Relaxed surfaces of WB (Cmcm)

Miller indices refer to the conventional cell with roughly a = 3.2 Å, b = 8.5 Å, c = 3.1 Å. A slab's termination, or an adsorbate's site, needn't be the most stable one. Unless it was free, the lattice is the bulk crystal's, which may come from another functional.

A (111) slab with W2 beyond the crystal's formula (B18W20), relaxed in r2SCAN:
38
Lattice="4.4249 0 0 2.1665 8.7403 0 0 0 24.1076" pbc="T T F"
B 1.785 2.86 7.432
B 2.809 4.274 7.376
W 1.733 0.59 7.736
W 5.049 4.836 7.734
W 3.987 2.281 8.06
W 2.804 6.492 8.105
B 4.975 7.19 8.058
B 3.924 7.96 9.48
B 5.046 3.642 9.587
W 6.114 8.646 9.562
W 2.817 4.306 9.756
W 1.762 1.625 10.077
W 5.034 5.995 10.156
B 3.963 2.332 10.292
B 2.824 6.698 10.327
B 6.181 7.454 11.623
B 2.888 3.047 11.676
W 3.982 8.109 11.803
W 5.104 3.739 11.873
W 4.021 1.083 12.234
W 2.885 5.453 12.305
B 1.812 1.775 12.431
B 5.111 6.108 12.484
B 0.738 2.489 13.816
B 4.043 6.864 13.781
W 2.939 3.197 14.031
W 6.258 7.567 13.952
W 1.884 0.516 14.351
B 4.079 1.18 14.52
W 5.178 4.916 14.545
B 2.943 5.602 14.628
W 0.714 2.54 16.047
B 1.892 6.372 16.049
W 4.063 7.07 16.003
W 2.968 4.232 16.372
W 6.242 8.726 16.373
B 1.892 0.548 16.731
B 2.915 1.962 16.676

A (111) slab with W2 beyond the crystal's formula (B18W20), relaxed in r2SCAN:
38
Lattice="4.5137 0 0 2.2139 8.5683 0 0 0 24.1076" pbc="T T F"
B 4.489 0.483 7.364
B 3.449 1.908 7.449
W 1.159 2.435 7.727
W 2.289 6.796 7.726
W 4.458 8.567 8.048
W 3.402 4.138 8.118
B 4.559 6.234 8.08
B 5.526 7.06 9.506
B 4.479 2.764 9.564
W 5.692 4.77 9.582
W 4.548 0.463 9.745
W 2.243 2.189 10.128
W 3.359 6.458 10.125
B 3.494 4.136 10.323
B 4.58 8.453 10.299
B 4.492 4.994 11.641
B 3.324 0.731 11.66
W 5.66 6.996 11.831
W 4.556 2.671 11.863
W 2.257 4.424 12.245
W 1.153 0.099 12.276
B 3.489 6.364 12.447
B 2.321 2.101 12.466
B 3.319 2.959 13.785
B 4.447 7.21 13.808
W 3.455 0.637 13.982
W 4.571 4.906 13.979
W 2.266 6.632 14.363
W 1.121 2.326 14.526
B 2.334 4.332 14.543
B 1.287 0.035 14.601
B 2.255 0.861 16.028
W 3.411 2.957 15.99
W 4.569 7.097 16.059
W 4.525 0.3 16.382
W 5.654 4.66 16.38
B 3.364 5.187 16.659
B 2.324 6.613 16.744
